Relaxed point defects in Ba3Sn2O7 (I4/mmm)

Each is one defect in a periodic cell, named by the atoms that it adds and removes. Nearby atoms may have rearranged, and its site needn't be the most stable one. Unless it was free, the lattice is the bulk crystal's, which may come from another functional.

One interstitial Sn atom (Ba27O63Sn19, charge +4), loosely relaxed in r2SCAN:
109
Lattice="12.445 0 0 0 12.445 0 6.2225 6.2225 10.782" pbc="T T T"
Ba 2.093 2.073 0.021
Ba 6.206 2.072 0.019
O 10.371 4.073 1.94
O 10.371 12.515 1.939
O 4.147 2.073 2.042
O 8.241 2.072 1.981
O 12.497 2.071 1.981
Sn 8.249 4.118 2.027
Sn 12.493 4.117 2.026
O 4.146 6.245 2.045
Sn 8.337 8.293 2.042
Sn 12.404 8.293 2.041
O 4.146 10.347 2.044
Sn 8.25 12.47 2.028
Sn 12.492 12.469 2.027
Sn 4.148 4.149 2.066
O 2.093 4.165 2.053
O 6.203 4.166 2.052
O 8.302 6.236 2.11
O 12.437 6.235 2.108
Sn 4.147 8.297 2.112
O 10.37 8.292 2.067
O 8.302 10.351 2.11
O 12.435 10.351 2.109
O 2.092 12.427 2.054
Sn 4.147 12.443 2.067
O 6.203 12.427 2.054
O 2 8.295 2.221
O 6.295 8.296 2.222
Ba 10.369 5.814 3.789
Ba 10.367 10.781 3.792
Ba 6.181 6.162 4.01
Ba 14.559 6.162 4.008
Ba 6.176 10.428 4.01
Ba 14.564 10.427 4.009
Ba 6.208 14.521 3.995
Ba 10.37 14.509 3.964
Ba 14.532 14.52 3.995
O 8.316 4.098 4.086
O 12.425 4.099 4.086
O 4.148 4.177 4.124
O 4.147 12.42 4.124
O 8.311 12.49 4.087
O 12.43 12.487 4.087
O 4.148 8.295 4.163
O 8.682 8.295 4.336
O 12.065 8.294 4.335
Sn 10.374 8.291 5.388
O 10.376 6.601 6.442
O 10.376 9.983 6.441
O 10.372 14.52 6.615
O 6.178 6.239 6.691
O 14.569 6.236 6.691
O 6.178 10.351 6.691
O 14.567 10.352 6.691
O 6.25 14.518 6.653
O 14.491 14.517 6.653
Ba 4.15 4.132 6.782
Ba 8.239 4.105 6.767
Ba 12.506 4.103 6.769
Ba 4.149 8.295 6.815
Ba 4.149 12.456 6.783
Ba 8.241 12.487 6.767
Ba 12.502 12.488 6.768
Ba 7.898 8.296 6.984
Ba 12.858 8.293 6.991
O 10.373 12.37 8.555
O 10.373 16.665 8.557
Sn 6.199 6.172 8.75
O 8.317 6.227 8.668
O 12.431 6.226 8.669
Sn 10.374 6.262 8.736
O 10.373 8.295 8.715
Sn 10.374 10.328 8.734
Sn 6.198 10.417 8.75
O 8.316 10.362 8.668
O 12.431 10.362 8.667
O 6.242 12.462 8.722
O 14.504 12.462 8.725
Sn 6.224 14.518 8.71
O 8.32 14.517 8.733
Sn 10.371 14.518 8.666
O 12.422 14.517 8.736
Sn 14.518 14.517 8.711
O 16.594 14.517 8.733
O 6.244 16.573 8.723
O 14.504 16.573 8.725
Sn 14.55 6.173 8.751
O 16.596 6.165 8.795
O 6.154 8.294 8.837
O 14.597 8.294 8.838
Sn 14.549 10.415 8.75
O 16.596 10.422 8.797
Ba 16.595 8.293 10.779
O 6.294 10.441 10.779
O 10.372 10.388 10.779
O 14.449 10.438 10.779
Ba 8.313 12.46 10.78
Ba 12.429 12.46 10.78
Ba 16.594 12.461 10.756
O 6.238 14.517 10.779
O 10.37 14.516 10.78
O 14.504 14.517 10.78
Ba 8.314 16.575 10.78
Ba 12.429 16.576 10.781
Ba 16.594 16.574 10.757
O 6.295 18.593 10.78
O 10.371 18.649 10.78
O 14.449 18.595 10.78

One interstitial Sn atom (Ba27O63Sn19, charge +2), loosely relaxed in r2SCAN:
109
Lattice="12.445 0 0 0 12.445 0 6.2225 6.2225 10.782" pbc="T T T"
Ba 10.362 2.033 0
Ba 10.362 10.399 0.006
O 8.352 12.404 0.019
O 12.37 12.404 0.018
O 4.137 2.052 2.016
O 8.286 2.069 2.035
O 12.435 2.07 2.036
O 2.082 4.133 2.013
Sn 4.139 4.129 2.035
O 6.196 4.133 2.013
Sn 8.246 4.141 2.001
Sn 12.477 4.142 2
O 10.362 4.201 1.965
O 4.137 6.207 2.02
O 8.243 6.201 1.971
O 12.476 6.202 1.971
Sn 8.207 8.236 1.968
O 10.361 8.241 1.973
Sn 12.513 8.237 1.967
O 4.136 10.337 2.024
O 2.062 12.396 1.985
Sn 4.138 12.417 2.038
O 6.215 12.394 1.986
O 2.075 8.287 2.086
Sn 4.138 8.273 2.052
O 6.2 8.289 2.082
O 8.356 10.313 2.099
O 12.367 10.314 2.098
Sn 8.29 12.418 2.091
Sn 12.434 12.42 2.09
O 10.362 12.531 2.284
Sn 10.361 9.409 3.703
Ba 10.36 2.459 3.88
Ba 10.359 6.081 3.97
Ba 6.181 6.172 3.987
Ba 14.539 6.17 3.988
O 8.515 8.19 4.035
O 12.205 8.192 4.034
Ba 6.195 10.379 3.984
Ba 14.527 10.379 3.983
Ba 6.188 14.507 3.965
Ba 14.536 14.512 3.968
O 4.14 4.162 4.098
O 8.288 4.176 4.072
O 12.432 4.177 4.072
O 4.138 8.267 4.112
O 4.136 12.406 4.099
O 8.054 12.511 4.148
O 12.671 12.51 4.147
Ba 10.36 12.07 5.034
O 6.22 6.198 6.635
O 10.363 6.196 6.631
O 14.504 6.203 6.636
O 10.364 14.512 6.567
O 10.36 10.174 6.666
O 6.191 10.367 6.656
O 14.535 10.367 6.655
O 6.169 14.5 6.661
O 14.557 14.499 6.661
Ba 4.137 4.147 6.767
Ba 8.269 4.146 6.778
Ba 12.459 4.144 6.779
Ba 4.141 8.262 6.762
Ba 8.306 8.277 6.784
Ba 12.416 8.277 6.786
Ba 4.14 12.429 6.779
Ba 7.959 12.474 6.934
Ba 12.769 12.475 6.941
O 10.363 12.419 8.553
Sn 10.362 14.488 8.645
Sn 6.208 6.206 8.701
O 8.283 6.195 8.73
Sn 10.362 6.194 8.693
O 12.441 6.195 8.731
Sn 14.516 6.206 8.702
O 16.584 6.204 8.714
O 6.227 8.262 8.727
O 14.499 8.262 8.728
Sn 6.194 10.317 8.716
Sn 10.362 10.342 8.69
Sn 14.529 10.318 8.715
O 16.584 10.314 8.742
O 8.273 10.372 8.719
O 12.451 10.371 8.716
Sn 6.182 14.542 8.719
O 8.273 14.495 8.701
O 12.451 14.496 8.703
Sn 14.542 14.542 8.718
O 6.222 16.591 8.721
O 10.363 16.557 8.698
O 14.504 16.592 8.721
O 10.362 8.262 8.76
O 6.139 12.434 8.767
O 14.589 12.434 8.767
O 16.585 14.553 8.776
O 10.363 10.395 10.744
Ba 8.322 12.408 10.742
Ba 12.402 12.41 10.74
Ba 16.586 12.393 10.738
O 10.36 14.46 10.743
Ba 8.315 16.593 10.747
Ba 12.41 16.594 10.748
Ba 8.293 8.253 10.766
Ba 12.429 8.253 10.766
O 6.226 10.335 10.753
O 14.497 10.335 10.752
O 6.247 14.531 10.751
O 14.481 14.532 10.751
O 10.361 18.619 10.757

One interstitial Sn atom (Ba27O63Sn19, charge +3, atomic moments summing to 0.9 μB), loosely relaxed in r2SCAN:
109
Lattice="12.445 0 0 0 12.445 0 6.2225 6.2225 10.782" pbc="T T T"
Ba 2.096 2.074 0.006
Ba 6.203 2.073 0.006
O 0.012 8.294 0.015
O 8.286 8.294 0.015
O 10.372 4.063 1.946
O 10.371 12.527 1.944
O 4.147 2.073 2.029
O 8.235 2.072 1.981
O 12.506 2.072 1.979
Sn 8.252 4.118 2.026
Sn 12.491 4.118 2.027
O 4.146 6.237 2.044
O 4.146 10.354 2.044
Sn 8.252 12.47 2.027
Sn 12.489 12.469 2.028
Sn 4.149 4.148 2.056
O 2.094 4.163 2.053
O 6.204 4.163 2.051
O 8.304 6.221 2.095
O 12.436 6.221 2.096
Sn 4.147 8.296 2.102
Sn 8.326 8.294 2.08
O 10.37 8.294 2.079
Sn 12.413 8.294 2.081
O 8.302 10.368 2.091
O 12.437 10.367 2.092
O 2.093 12.43 2.052
Sn 4.148 12.444 2.057
O 6.203 12.43 2.05
O 2.025 8.295 2.175
O 6.268 8.295 2.177
Ba 10.371 5.818 3.815
Ba 10.37 10.785 3.807
Ba 6.196 6.183 4.004
Ba 14.545 6.186 4.005
Ba 6.193 10.407 4.004
Ba 14.546 10.403 4.006
Ba 6.197 14.519 3.992
Ba 10.373 14.508 3.965
Ba 14.542 14.519 3.994
O 8.313 4.087 4.088
O 12.431 4.088 4.089
O 4.148 4.176 4.119
O 4.147 12.418 4.119
O 8.305 12.501 4.089
O 12.438 12.5 4.09
O 4.148 8.295 4.157
O 8.528 8.304 4.257
O 12.206 8.304 4.262
Sn 10.367 8.296 5.387
O 10.379 6.459 6.521
O 10.379 10.131 6.515
O 10.37 14.518 6.62
O 6.166 6.232 6.688
O 14.579 6.228 6.688
O 6.165 10.355 6.689
O 14.579 10.358 6.689
O 6.253 14.518 6.658
O 14.493 14.516 6.659
Ba 4.15 4.121 6.783
Ba 8.262 4.122 6.774
Ba 12.482 4.118 6.775
Ba 4.147 8.293 6.81
Ba 4.15 12.466 6.785
Ba 8.261 12.468 6.774
Ba 12.481 12.47 6.774
Ba 7.891 8.293 6.966
Ba 12.858 8.292 6.969
O 10.372 12.396 8.6
O 10.373 16.638 8.602
Sn 6.198 6.175 8.75
O 8.3 6.227 8.684
O 12.447 6.226 8.687
Sn 14.55 6.175 8.749
Sn 10.373 6.251 8.698
O 10.373 8.296 8.701
Sn 10.373 10.339 8.698
O 8.301 10.359 8.681
O 12.446 10.359 8.684
Sn 14.549 10.412 8.75
O 6.24 12.462 8.724
O 14.507 12.461 8.727
Sn 6.223 14.517 8.721
O 8.313 14.517 8.733
Sn 10.372 14.518 8.676
O 12.43 14.516 8.734
Sn 14.519 14.516 8.721
O 16.594 14.516 8.748
O 6.24 16.571 8.725
O 14.507 16.571 8.727
O 16.596 6.157 8.796
O 6.142 8.294 8.833
O 14.607 8.294 8.832
Sn 6.198 10.413 8.75
O 16.596 10.428 8.799
Ba 16.594 8.292 10.78
O 6.29 10.436 10.78
O 10.371 10.382 10.762
O 14.457 10.431 10.78
Ba 8.311 12.456 10.778
Ba 12.432 12.456 10.78
Ba 16.595 12.465 10.771
O 10.372 14.518 10.78
Ba 8.312 16.577 10.78
Ba 12.431 16.577 10.781
Ba 16.593 16.57 10.771
O 6.288 18.6 10.779
O 14.459 18.605 10.779
O 10.37 18.654 10.763

O in place of one Ba atom (Ba26O64Sn18, charge -2), loosely relaxed in r2SCAN:
108
Lattice="12.445 0 0 0 12.445 0 6.2225 6.2225 10.782" pbc="T T T"
Ba 6.226 2.075 0.003
O 4.137 4.127 0.012
O 8.301 4.143 0.002
O 12.45 4.121 0.029
Ba 2.082 6.213 0.003
Ba 10.368 6.221 0.003
O 4.15 8.295 0.002
O 8.316 8.308 0.011
O 12.447 8.258 0.016
Ba 6.233 10.361 0.004
O 4.178 12.442 0.018
O 8.327 12.438 0.03
O 6.213 4.143 2.045
O 4.146 6.209 2.047
O 8.297 6.229 2.044
O 6.235 8.299 2.047
O 12.459 10.366 1.979
O 2.078 12.425 1.991
Sn 12.458 12.431 1.974
O 12.431 2.043 2.133
O 4.139 2.062 2.083
O 8.28 2.079 2.056
O 2.065 4.123 2.086
Sn 4.137 4.131 2.086
Sn 12.442 4.136 2.095
Sn 8.283 4.161 2.066
O 10.365 4.168 2.056
O 12.451 6.218 2.089
O 2.086 8.282 2.064
Sn 4.165 8.28 2.065
Sn 8.314 8.307 2.087
O 10.382 8.295 2.078
Sn 12.451 8.299 2.081
O 4.164 10.358 2.067
O 8.323 10.378 2.087
Sn 4.146 12.438 2.081
O 6.226 12.441 2.083
Sn 8.309 12.447 2.096
O 10.403 12.462 2.132
Ba 6.223 6.219 3.994
Ba 10.37 6.249 4.009
Ba 14.523 6.203 4.011
Ba 6.249 10.369 4.011
O 12.749 12.163 4.042
Ba 6.2 14.519 4.009
O 4.157 4.155 4.144
O 8.255 4.19 4.131
O 4.179 8.268 4.129
O 8.283 8.28 4.144
O 12.464 8.325 4.141
Ba 14.593 10.295 4.052
Ba 10.493 10.509 4.131
O 4.124 12.427 4.141
O 8.269 12.46 4.149
Ba 14.395 14.412 4.114
Ba 10.296 14.601 4.058
O 12.435 4.173 4.15
O 11.907 12.877 5.028
O 6.231 6.217 6.648
O 10.379 6.213 6.66
O 14.516 6.218 6.656
O 10.234 10.199 6.678
O 14.668 10.222 6.66
O 6.222 10.37 6.654
O 6.233 14.51 6.66
O 10.188 14.695 6.681
O 14.683 14.654 6.673
Ba 4.149 4.135 6.8
Ba 12.439 4.07 6.798
Ba 8.291 4.152 6.813
Ba 4.152 8.289 6.801
Ba 8.313 8.303 6.798
Ba 12.451 8.334 6.802
Ba 4.111 12.437 6.801
Ba 8.38 12.443 6.796
Sn 6.225 6.219 8.698
Sn 10.382 6.215 8.723
O 12.456 6.216 8.734
Sn 14.523 6.215 8.719
O 16.598 6.217 8.733
O 6.227 8.292 8.731
Sn 6.229 10.368 8.717
Sn 10.4 10.387 8.689
Sn 14.498 10.391 8.679
O 6.228 12.434 8.729
Sn 6.227 14.507 8.723
Sn 10.399 14.489 8.684
Sn 14.501 14.489 8.687
O 8.298 6.216 8.758
O 10.37 8.278 8.783
O 14.532 8.282 8.778
O 12.45 10.279 8.8
O 8.291 10.361 8.777
O 16.607 10.357 8.778
O 10.296 12.438 8.805
O 14.611 12.44 8.799
O 8.289 14.513 8.787
O 16.608 14.52 8.778
O 12.451 14.594 8.803
O 6.229 16.591 8.762
O 10.375 16.599 8.787
O 14.529 16.597 8.773
O 18.634 6.261 10.748
Ba 12.45 12.441 10.719
Ba 8.328 8.316 10.777
Ba 16.569 8.32 10.775
Ba 8.331 16.556 10.773
Ba 16.574 16.561 10.778

O in place of one Ba atom (Ba26O64Sn18, charge -4), loosely relaxed in r2SCAN:
108
Lattice="12.445 0 0 0 12.445 0 6.2225 6.2225 10.782" pbc="T T T"
Ba 2.097 2.072 0.022
Ba 6.222 2.061 0
Ba 10.351 2.073 0.023
O 4.15 4.121 0.004
O 8.297 4.121 0.002
O 12.448 4.11 0.014
Ba 2.085 6.203 0
Ba 10.363 6.2 0.001
O 0.009 8.249 0.011
O 4.153 8.288 0.003
O 8.289 8.291 0.002
O 4.174 12.414 0.008
O 8.272 12.41 0.007
O 12.447 6.234 1.949
O 12.442 10.311 1.887
O 8.219 2.05 2.03
O 4.224 2.05 2.032
O 6.224 4.155 2.046
O 4.143 6.204 2.039
O 8.301 6.204 2.036
O 6.223 8.277 2.036
O 2.094 12.416 1.994
O 10.35 12.417 1.993
Sn 12.444 12.404 2.013
O 12.446 2.062 2.071
O 2.085 4.127 2.056
Sn 4.146 4.117 2.086
Sn 8.302 4.116 2.084
O 10.363 4.126 2.053
Sn 12.447 4.141 2.085
O 2.086 8.285 2.09
Sn 4.151 8.278 2.074
Sn 8.295 8.278 2.072
O 10.361 8.28 2.081
Sn 12.446 8.28 2.056
O 4.151 10.348 2.062
O 8.296 10.347 2.064
Sn 4.146 12.429 2.087
O 6.223 12.401 2.089
Sn 8.299 12.429 2.086
Ba 6.22 6.202 3.983
Ba 10.377 6.2 3.999
Ba 14.516 6.203 3.999
Ba 6.226 10.346 4.003
Ba 10.431 10.404 4.043
Ba 14.455 10.404 4.043
O 12.445 12.136 3.969
Ba 6.222 14.508 4.008
O 4.199 4.172 4.141
O 8.246 4.175 4.139
O 12.445 4.484 4.072
O 4.197 8.267 4.136
O 8.252 8.261 4.134
O 12.443 8.301 4.123
O 4.165 12.38 4.148
O 8.28 12.383 4.148
Ba 10.524 14.36 4.194
Ba 14.373 14.365 4.193
O 12.452 14.478 5.539
O 14.554 6.248 6.65
Ba 12.445 4.057 6.726
O 6.228 6.237 6.654
O 10.337 6.244 6.652
O 10.247 10.211 6.654
O 14.65 10.207 6.652
O 6.223 10.32 6.654
O 6.22 14.498 6.675
O 9.901 14.585 6.733
O 15.003 14.58 6.733
Ba 4.169 4.145 6.8
Ba 8.28 4.135 6.801
Ba 4.142 8.28 6.798
Ba 8.309 8.285 6.796
Ba 12.444 8.312 6.794
Ba 4.119 12.421 6.807
Ba 8.329 12.425 6.807
Sn 6.223 6.212 8.712
Sn 10.382 6.204 8.712
Sn 14.51 6.204 8.709
O 6.226 8.277 8.745
Sn 6.224 10.346 8.719
Sn 10.395 10.37 8.682
Sn 14.499 10.371 8.68
O 6.225 12.408 8.714
Sn 6.223 14.494 8.741
Sn 10.383 14.469 8.675
Sn 14.511 14.469 8.674
O 6.224 16.59 8.745
O 14.523 16.585 8.743
O 8.296 6.207 8.758
O 16.596 6.208 8.76
O 12.446 6.288 8.758
O 10.347 8.274 8.77
O 14.546 8.274 8.77
O 8.289 10.341 8.77
O 12.447 10.254 8.78
O 16.604 10.339 8.772
O 10.297 12.414 8.804
O 14.596 12.414 8.805
O 12.447 14.567 8.818
O 10.372 16.585 8.751
O 8.262 14.497 8.889
O 16.63 14.497 8.901
Ba 12.445 12.426 10.718
O 6.225 6.248 10.766
Ba 8.323 16.55 10.774
Ba 12.447 16.564 10.761
Ba 16.566 16.554 10.775

O in place of one Ba atom (Ba26O64Sn18, charge -1, atomic moments summing to 0.9 μB), loosely relaxed in r2SCAN:
108
Lattice="12.445 0 0 0 12.445 0 6.2225 6.2225 10.782" pbc="T T T"
Ba 6.228 2.073 0.002
O 12.452 4.106 0.026
O 12.452 8.328 0.026
Ba 6.228 10.367 -0.001
O 4.111 12.443 0.026
O 8.356 12.443 0.032
O 4.147 6.22 2.049
Sn 12.444 12.441 1.958
O 12.446 2.031 2.148
O 4.141 2.07 2.065
O 8.31 2.069 2.065
O 2.076 4.141 2.064
O 6.227 4.141 2.051
O 10.378 4.144 2.059
Sn 12.45 4.14 2.087
Sn 4.157 4.151 2.061
Sn 8.296 4.152 2.058
O 8.303 6.22 2.052
O 12.451 6.219 2.066
O 2.076 8.3 2.065
Sn 4.158 8.289 2.06
O 6.227 8.303 2.051
Sn 8.297 8.29 2.059
O 10.378 8.299 2.06
Sn 12.449 8.298 2.086
O 4.141 10.37 2.065
O 8.311 10.372 2.066
O 12.448 10.406 2.137
O 2.034 12.443 2.132
Sn 4.144 12.443 2.084
O 6.222 12.443 2.054
Sn 8.301 12.443 2.089
O 10.419 12.443 2.182
Ba 6.224 6.221 3.982
Ba 10.377 6.223 4.01
Ba 14.525 6.218 4.013
Ba 6.223 10.375 4.01
Ba 6.224 14.512 4.01
Ba 10.323 14.566 4.05
O 4.156 4.149 4.125
O 8.3 4.146 4.124
O 12.447 4.148 4.141
O 4.155 8.289 4.125
O 8.3 8.297 4.124
O 12.45 8.294 4.14
Ba 10.332 10.326 4.052
Ba 14.58 10.317 4.056
O 4.155 12.445 4.137
O 8.267 12.443 4.139
Ba 14.572 14.565 4.057
O 12.734 12.42 4.271
O 11.807 12.476 5.255
O 6.227 6.219 6.629
O 14.671 10.217 6.649
O 14.673 14.665 6.649
O 10.376 6.215 6.657
O 14.523 6.222 6.656
O 10.23 10.207 6.653
O 6.227 10.363 6.652
O 6.224 14.521 6.653
O 10.225 14.683 6.653
Ba 4.154 4.149 6.805
Ba 8.297 4.149 6.808
Ba 12.454 4.102 6.802
Ba 4.155 8.29 6.806
Ba 8.302 8.289 6.806
Ba 12.45 8.335 6.802
Ba 4.11 12.44 6.801
Ba 8.36 12.444 6.794
Sn 6.227 6.219 8.68
O 8.296 6.219 8.742
Sn 10.379 6.219 8.717
Sn 14.522 6.219 8.717
O 16.602 6.219 8.734
O 6.229 8.29 8.737
Sn 6.229 10.373 8.711
Sn 10.406 10.395 8.672
Sn 14.497 10.397 8.669
Sn 6.229 14.511 8.712
Sn 10.405 14.489 8.67
Sn 14.496 14.488 8.669
O 6.228 16.594 8.741
O 12.452 6.218 8.77
O 10.371 8.284 8.777
O 14.533 8.285 8.776
O 12.451 10.282 8.789
O 8.295 10.36 8.77
O 16.607 10.358 8.775
O 6.228 12.441 8.762
O 10.299 12.442 8.783
O 14.61 12.442 8.786
O 8.294 14.521 8.771
O 16.607 14.524 8.774
O 12.45 14.601 8.788
O 10.371 16.6 8.779
O 14.534 16.599 8.775
O 6.211 6.223 10.74
Ba 12.45 12.444 10.687
Ba 8.329 8.323 10.764
Ba 16.569 8.325 10.764
O 10.372 10.364 10.781
O 14.526 10.365 10.779
Ba 8.308 12.442 10.773
Ba 16.594 12.442 10.778
O 10.371 14.521 10.78
O 14.527 14.52 10.779
Ba 8.329 16.562 10.763
Ba 16.568 16.558 10.762

O in place of one Ba atom (Ba26O64Sn18, charge -3, atomic moments summing to 0.8 μB), loosely relaxed in r2SCAN:
108
Lattice="12.445 0 0 0 12.445 0 6.2225 6.2225 10.782" pbc="T T T"
O 0 0.003 0
Ba 2.086 2.067 0.017
Ba 6.224 2.059 0.002
Ba 10.361 2.066 0.017
O 4.148 4.115 0.007
O 8.3 4.115 0.007
O 12.446 4.135 0.022
Ba 2.077 6.197 0.007
Ba 10.37 6.197 0.007
O 12.445 8.234 0.016
O 4.165 8.286 0.003
O 8.283 8.283 0.002
Ba 2.09 10.33 0.004
Ba 10.358 10.329 0.004
O 4.159 12.405 0.012
O 8.29 12.406 0.012
O 12.445 10.321 1.936
O 4.208 2.043 2.04
O 8.238 2.043 2.041
O 12.444 2.061 2.039
O 4.143 6.198 2.044
O 8.302 6.198 2.044
O 12.445 6.218 2.013
O 6.223 8.269 2.047
O 2.098 12.423 2.018
O 10.349 12.421 2.02
Sn 12.447 12.417 2.048
O 2.083 4.11 2.067
Sn 4.151 4.12 2.075
O 6.223 4.149 2.05
Sn 8.296 4.12 2.075
O 10.364 4.11 2.069
Sn 12.446 4.124 2.096
O 2.083 8.277 2.077
Sn 4.149 8.273 2.078
Sn 8.298 8.272 2.077
O 10.364 8.276 2.078
Sn 12.446 8.276 2.069
O 4.149 10.339 2.069
O 8.296 10.338 2.067
Sn 4.157 12.41 2.077
O 6.224 12.395 2.068
Sn 8.29 12.409 2.076
Ba 6.224 6.199 3.994
Ba 10.37 6.201 4.007
Ba 14.521 6.201 4.007
Ba 6.223 10.34 4.014
O 12.448 12.205 4.026
Ba 6.224 14.492 4.009
O 4.185 4.135 4.135
O 8.261 4.135 4.135
O 12.446 4.438 4.109
O 4.187 8.251 4.14
O 8.26 8.251 4.139
O 12.446 8.298 4.134
Ba 10.443 10.401 4.058
Ba 14.45 10.402 4.057
O 4.173 12.393 4.141
O 8.275 12.39 4.141
Ba 10.338 14.401 4.079
Ba 14.552 14.403 4.078
O 12.445 14.868 5.153
O 6.224 6.209 6.66
O 10.366 6.231 6.667
O 14.527 6.231 6.666
O 10.235 10.208 6.661
O 14.659 10.207 6.66
O 6.224 10.312 6.661
O 6.224 14.508 6.669
O 10.014 14.554 6.703
O 14.88 14.555 6.701
Ba 4.154 4.121 6.81
Ba 8.295 4.119 6.81
Ba 12.447 4.157 6.824
Ba 4.149 8.275 6.801
Ba 8.299 8.275 6.801
Ba 12.446 8.335 6.801
Ba 4.113 12.415 6.814
Ba 8.336 12.415 6.815
Sn 6.223 6.201 8.719
Sn 10.374 6.209 8.726
Sn 14.52 6.209 8.725
Sn 6.223 10.347 8.724
Sn 10.396 10.371 8.686
Sn 14.497 10.371 8.685
O 6.225 12.411 8.712
Sn 6.224 14.489 8.735
Sn 10.386 14.462 8.678
Sn 14.508 14.462 8.676
O 8.295 6.2 8.757
O 16.598 6.2 8.757
O 12.447 6.272 8.774
O 6.225 8.271 8.759
O 10.348 8.273 8.778
O 14.547 8.273 8.777
O 8.288 10.337 8.776
O 12.447 10.255 8.791
O 16.604 10.337 8.777
O 10.293 12.411 8.819
O 14.601 12.411 8.816
O 12.447 14.57 8.765
O 6.224 16.579 8.759
O 10.372 16.582 8.756
O 14.524 16.582 8.756
O 8.271 14.501 8.854
O 16.622 14.5 8.853
Ba 12.446 12.424 10.707
Ba 12.446 16.552 10.774

O in place of one Sn atom (Ba27O64Sn17, charge -2), loosely relaxed in r2SCAN:
108
Lattice="12.445 0 0 0 12.445 0 6.2225 6.2225 10.782" pbc="T T T"
Ba 6.22 6.223 0
O 12.448 8.387 0.03
Ba 1.907 1.909 0.143
Ba 10.519 1.944 0.108
Ba 1.989 10.543 0.078
Ba 10.488 10.537 0.091
O 6.22 4.194 2.041
O 4.151 6.23 2.042
O 8.299 6.233 2.036
O 12.428 6.229 1.995
O 6.223 8.262 2.032
O 4.223 10.341 2.037
O 6.216 12.451 2.006
O 10.195 12.499 2.033
O 4.2 2.101 2.061
O 8.225 2.099 2.067
O 2.091 4.197 2.059
Sn 4.145 4.152 2.068
Sn 8.29 4.154 2.063
O 10.342 4.191 2.055
Sn 12.44 4.185 2.093
O 2.075 8.274 2.067
Sn 4.153 8.293 2.053
Sn 8.288 8.297 2.051
O 10.369 8.328 2.06
Sn 12.442 8.255 2.107
O 12.599 10.322 2.109
O 8.231 10.354 2.05
O 2.242 12.432 2.119
Sn 4.198 12.448 2.08
Sn 8.23 12.451 2.077
O 12.435 2.217 2.153
O 12.059 11.824 2.956
Ba 14.6 10.39 3.935
Ba 14.451 14.426 3.867
Ba 10.416 14.454 3.874
Ba 6.228 6.228 3.975
Ba 10.349 6.208 4.009
Ba 14.528 6.205 4.008
Ba 10.25 10.336 4.008
Ba 6.207 10.361 4.01
Ba 6.211 14.534 4.013
O 4.159 4.168 4.132
O 8.292 4.159 4.13
O 4.158 8.292 4.125
O 8.288 8.294 4.124
O 12.427 4.294 4.172
O 12.424 8.241 4.154
O 4.284 12.426 4.173
O 8.203 12.421 4.161
O 12.497 12.14 4.262
O 6.22 6.232 6.583
O 10.396 6.232 6.627
O 14.494 6.234 6.626
O 14.517 10.393 6.646
O 6.227 14.482 6.646
O 10.393 14.493 6.631
O 14.498 14.487 6.636
O 6.229 10.424 6.651
O 10.357 10.376 6.655
Ba 4.119 4.12 6.766
Ba 8.319 4.131 6.767
Ba 12.451 4.147 6.767
Ba 4.132 8.324 6.785
Ba 8.304 8.304 6.799
Ba 12.45 8.308 6.773
Ba 4.161 12.457 6.783
Ba 8.283 12.461 6.787
Ba 12.44 12.43 6.888
Sn 6.221 6.224 8.615
O 8.326 6.222 8.636
O 16.563 6.221 8.63
O 6.221 8.329 8.637
O 6.22 16.572 8.617
Sn 10.376 6.23 8.692
O 12.446 6.225 8.701
Sn 14.515 6.228 8.691
O 10.385 8.303 8.71
O 14.51 8.305 8.707
Sn 6.222 10.38 8.716
O 8.293 10.39 8.724
Sn 10.351 10.359 8.726
O 12.443 10.383 8.724
Sn 14.535 10.363 8.718
O 16.594 10.395 8.72
O 10.378 12.446 8.731
O 14.511 12.448 8.74
Sn 6.223 14.535 8.715
O 8.297 14.514 8.719
Sn 10.361 14.53 8.709
O 12.445 14.513 8.739
Sn 14.531 14.532 8.711
O 16.595 14.513 8.728
O 10.381 16.591 8.699
O 14.516 16.592 8.706
O 6.224 12.468 8.779
O 6.218 6.21 10.58
O 10.403 6.224 10.748
O 14.482 6.222 10.752
Ba 12.439 8.306 10.765
O 6.219 10.379 10.77
O 10.385 10.392 10.78
O 14.504 10.383 10.776
Ba 8.303 12.441 10.777
Ba 16.583 12.443 10.775
O 10.368 14.507 10.771
O 14.518 14.514 10.772
Ba 12.443 16.591 10.759
